Relaxed surfaces of Sr3SiO5 (P4/ncc)

Miller indices refer to the conventional cell with roughly a = 7.0 Å, c = 10.8 Å. A slab's termination, or an adsorbate's site, needn't be the most stable one. Unless it was free, the lattice is the bulk crystal's, which may come from another functional.

A (101) slab (40 O, 8 Si and 24 Sr atoms), relaxed in r2SCAN with the first 30 atoms held:
72
Lattice="6.9584 0 0 0 12.8337 0 0 0 27.1067" pbc="T T F"
Sr 0.427 3.254 11.733
O 2.42 7.666 11.7
Sr 3.906 9.671 11.733
Sr 5.219 6.152 12.04
O 6.325 1.017 12.059
O 2.846 5.028 12.125
Si 1.74 6.231 12.092
Si 5.219 12.648 12.092
Sr 1.74 12.728 12.143
Sr 3.906 2.792 12.45
Sr 0.427 9.208 12.45
O 5.899 11.214 12.483
O 4.112 0.28 13.201
O 5.219 8.227 13.379
O 5.899 4.111 13.547
O 1.06 6.466 13.56
O 1.74 2.349 13.727
O 2.846 10.296 13.905
O 1.06 12.196 14.624
Sr 6.532 1.368 14.657
Sr 3.053 7.785 14.657
Si 5.219 4.345 15.015
O 4.112 5.548 14.982
O 0.633 9.559 15.048
Sr 5.219 10.682 14.964
Si 1.74 10.762 15.015
Sr 1.74 4.424 15.066
Sr 3.053 0.905 15.373
O 4.539 2.911 15.407
Sr 6.532 7.322 15.373
O 1.773 5.975 8.212
O 6.667 8.772 8.261
O 3.181 1.352 8.352
Sr 6.676 5.204 8.721
O 0.876 2.917 8.922
Sr 3.001 11.665 8.906
Sr 1.993 8.03 9.044
O 4.155 9.481 8.957
O 0.862 0.257 9.15
Si 1.82 1.617 9.216
O 4.802 6.822 9.169
Si 5.376 8.349 9.16
Sr 5.501 1.645 9.297
Sr 3.067 4.588 9.418
Sr 6.605 10.94 9.62
O 5.197 3.687 10.37
O 4.619 12.401 10.572
O 5.908 8.696 10.684
O 1.74 10.647 10.7
O 2.33 1.859 10.769
O 0.584 5.753 11.037
O 6.374 4.823 16.07
O 4.628 8.717 16.337
O 1.051 1.88 16.423
O 5.218 12.763 16.407
O 2.34 11.009 16.534
O 1.761 6.89 16.737
Sr 0.353 12.469 17.487
Sr 3.891 5.989 17.688
Sr 1.457 8.931 17.81
Si 1.582 2.227 17.947
O 2.156 3.755 17.937
Si 5.138 8.959 17.891
O 6.096 10.32 17.956
O 2.803 1.095 18.15
Sr 4.965 2.546 18.063
O 6.083 7.659 18.185
Sr 3.958 11.745 18.201
Sr 0.282 5.373 18.386
O 0.292 1.804 18.845
O 3.778 9.224 18.754
O 5.185 4.601 18.894

A (111) slab (60 O, 12 Si and 36 Sr atoms), relaxed in r2SCAN with the first 52 atoms held:
108
Lattice="9.8406 0 0 4.9203 11.853 0 0 0 30.3034" pbc="T T F"
O 4.92 9.491 11.928
O 2.158 1.199 12.237
O 8.644 4.948 12.227
O 7.079 7.153 12.176
Sr 12.301 8.949 12.343
O 6.117 4.697 12.776
Si 2.46 5.726 12.914
Si 7.38 5.726 12.914
Sr 9.841 11.566 12.874
Sr 4.92 11.738 12.953
O 3.723 6.754 13.051
Sr 7.38 2.502 13.484
O 11.037 6.504 13.6
O 7.682 10.252 13.59
O 2.762 4.298 13.651
O 4.92 1.96 13.899
Sr 5.524 8.178 14.033
Sr 9.237 8.178 14.033
O 9.841 2.544 14.166
O 7.682 0.206 14.415
O 7.682 6.105 14.475
O 11.037 9.853 14.465
Sr 2.46 2.001 14.581
O 13.564 9.602 15.014
Sr 4.92 4.618 15.112
Sr 9.841 4.79 15.191
Si 7.38 10.631 15.152
Si 12.301 10.631 15.152
O 6.117 11.659 15.289
Sr 12.301 7.407 15.722
O 7.079 3.304 15.828
O 8.644 11.409 15.838
O 7.079 9.203 15.889
O 4.92 6.865 16.138
Sr 5.524 1.231 16.271
Sr 9.237 1.231 16.271
O 9.841 7.449 16.404
O 3.723 2.905 16.703
O 2.158 5.111 16.653
O 11.999 11.01 16.713
Sr 7.38 6.907 16.82
O 1.197 2.655 17.252
Si 2.46 3.683 17.39
Si 7.38 3.683 17.39
Sr 4.92 9.524 17.351
Sr 9.841 9.696 17.429
O 8.644 4.712 17.528
Sr 2.46 0.46 17.96
O 7.682 2.255 18.127
O 6.117 4.461 18.077
O 12.603 8.21 18.067
O 4.92 11.77 18.376
O 12.059 9.37 7.979
O 11.809 6.584 8.266
Si 12.585 7.967 8.595
O 4.387 7.95 8.65
Sr 9.927 1.868 8.901
Sr 2.818 4.478 8.916
O 7.803 0.683 9.135
O 9.697 4.089 9.523
Sr 10.571 10.33 9.584
Sr 14.036 10.25 9.573
O 2.424 2.2 9.862
O 4.981 4.633 9.862
O 6.131 11.691 10.065
Sr 7.272 4.032 10.16
O 12.232 8.19 10.223
Sr 10.234 6.578 10.38
O 8.703 11.708 10.609
Si 2.433 0.763 10.659
Si 7.494 0.89 10.715
Sr 4.767 6.81 10.786
O 6.313 1.923 11.112
O 2.246 5.314 11.339
Sr 7.367 9.529 11.299
O 12.106 11.25 11.334
O 8.841 1.568 11.369
O 9.726 8.935 11.497
Sr 4.321 3.17 11.762
Sr 10.484 3.335 11.878
Sr 4.277 6.073 18.425
Sr 10.44 6.239 18.541
O 5.035 0.474 18.806
O 5.92 7.841 18.934
O 2.674 4.094 18.965
O 7.575 10.012 18.969
Sr 12.314 11.733 19.004
O 8.448 7.486 19.192
Sr 9.994 2.599 19.517
Si 7.267 8.519 19.589
Si 12.328 8.646 19.644
O 10.979 9.553 19.695
Sr 4.527 2.831 19.923
O 2.529 1.218 20.08
Sr 7.489 5.376 20.143
O 13.55 9.571 20.238
O 9.78 4.775 20.441
O 12.337 7.209 20.441
Sr 9.11 10.932 20.72
Sr 5.646 11.011 20.73
O 5.064 5.32 20.78
O 6.958 8.726 21.168
Sr 2.102 4.93 21.387
Sr 4.834 7.541 21.403
Si 2.176 1.442 21.709
O 10.374 1.459 21.653
O 2.952 2.825 22.037
O 2.701 0.039 22.324

A (211) slab (80 O, 16 Si and 48 Sr atoms), relaxed in r2SCAN with the first 60 atoms held:
144
Lattice="12.8337 0 0 -5.2881 13.6073 0 0 0 27.8003" pbc="T T F"
Sr 0.864 7.527 11.632
O -4.053 12.162 11.634
Sr 3.667 0.635 11.684
Si 10.004 0.68 11.658
Si 7.36 7.483 11.658
Sr 8.913 4.607 11.841
O -1.177 5.885 11.818
Sr 6.269 11.411 11.841
O 9.538 2.199 12.041
Sr 2.034 3.991 12.208
Sr -0.61 10.795 12.208
O 2.939 6.377 12.316
O 0.834 12.881 12.494
Sr 7.027 1.659 12.603
Sr 4.383 8.463 12.603
O -0.478 3.451 12.769
Sr 0.148 1.043 12.969
Sr -2.497 7.847 12.969
O 4.95 13.373 12.993
Sr 5.394 5.015 13.126
Si -0.943 4.971 13.153
O 7.826 7.095 13.176
Sr 2.909 11.731 13.179
Si -3.587 11.775 13.153
O -3.353 10.165 13.319
O -2.153 12.459 13.537
O 4.79 1.921 13.68
O -0.26 8.668 13.713
O 7.469 3.864 13.811
O 10.456 4.982 13.937
O 2.378 9.251 13.863
O 5.364 10.369 13.989
O 0.26 5.565 14.087
O 8.044 12.312 14.121
O 2.153 1.775 14.264
O 3.353 4.068 14.481
Si 3.587 2.459 14.648
Sr 9.925 2.503 14.621
O 5.008 7.138 14.624
Si 0.943 9.262 14.648
Sr 7.439 9.218 14.674
O 7.883 0.86 14.807
Sr 2.497 6.387 14.831
Sr -0.148 13.19 14.831
O 0.478 10.782 15.031
Sr 8.451 5.771 15.197
Sr 5.807 12.574 15.197
O 12 1.352 15.306
O -2.939 7.857 15.484
Sr 0.61 3.438 15.593
Sr -2.034 10.242 15.593
O 3.295 12.034 15.759
Sr 6.564 2.822 15.959
O 1.177 8.348 15.983
Sr 3.92 9.626 15.959
Si 5.474 6.75 16.143
Sr -3.667 13.598 16.116
Si 2.83 13.554 16.143
O 4.053 2.071 16.166
Sr -0.864 6.706 16.169
O 2.219 5.095 8.03
O -0.294 11.945 8.1
O 5.617 7.038 8.342
O -0.506 4.719 8.389
O 5.902 3.455 8.634
O -2.939 11.384 8.579
O 3.05 0.323 8.681
Sr 2.738 2.771 8.797
Si 0.856 5.511 8.792
Sr -0.038 9.565 8.779
O 2.925 10.854 8.767
Si -1.678 12.389 8.816
O 0.464 7.123 8.942
Sr 7.145 5.601 9.021
Sr 4.683 12.435 9.029
Sr 5.597 9.103 9.111
Sr 8.26 2.403 9.346
O 6.651 11.379 9.367
Sr -1.947 6.442 9.527
Sr -4.499 13.248 9.511
O 9.53 4.262 9.552
Sr 3.757 6.173 9.709
Sr 1.134 12.747 10.008
Si 5.57 3.071 10.167
O 3.369 8.537 10.165
Si 2.882 10.076 10.193
Sr -0.793 3.26 10.284
O 1.154 5.01 10.347
Sr -3.656 9.964 10.306
O 5.724 1.462 10.402
O -1.26 12.22 10.432
O 8.748 0.205 10.659
O 11.354 0.594 10.728
O 4.133 3.616 10.71
O 8.621 7.134 10.65
O -1.512 8.865 10.658
O 1.39 1.851 10.781
O 1.364 10.185 10.797
O 6.832 3.7 11.009
O 3.998 10.841 11.134
O 6.034 6.614 11.288
O 6.969 9.064 11.482
O 5.864 5.169 16.318
O 6.8 7.62 16.512
O 8.836 3.393 16.666
O 6.002 10.533 16.792
O -1.364 4.048 17.004
O -1.39 12.382 17.019
O 6.767 0.032 17.072
O 9.374 0.421 17.142
O 1.512 5.368 17.142
O 8.701 10.617 17.09
O 4.212 7.099 17.15
O 1.26 2.013 17.368
O 7.109 12.771 17.398
Sr 3.656 4.269 17.494
O -1.154 9.223 17.453
Sr 0.793 10.974 17.516
Si 9.952 4.157 17.608
O 9.465 5.696 17.635
Si 7.264 11.162 17.633
Sr 11.7 1.486 17.793
Sr 9.077 8.06 18.091
O 3.303 9.971 18.248
Sr 4.499 0.985 18.289
Sr 1.947 7.791 18.273
O 6.182 2.855 18.433
Sr 4.574 11.831 18.455
Sr 7.237 5.13 18.689
Sr 8.15 1.798 18.771
Sr 5.689 8.632 18.779
O -0.464 7.11 18.859
Si 1.678 1.844 18.984
O 9.909 3.379 19.033
Sr 0.038 4.669 19.021
Si -0.856 8.723 19.009
Sr -2.738 11.462 19.004
O 2.238 0.302 19.119
O 2.939 2.849 19.221
O 6.932 10.778 19.166
O 0.506 9.515 19.412
O 7.216 7.196 19.459
O 0.294 2.288 19.7
O -2.219 9.138 19.771
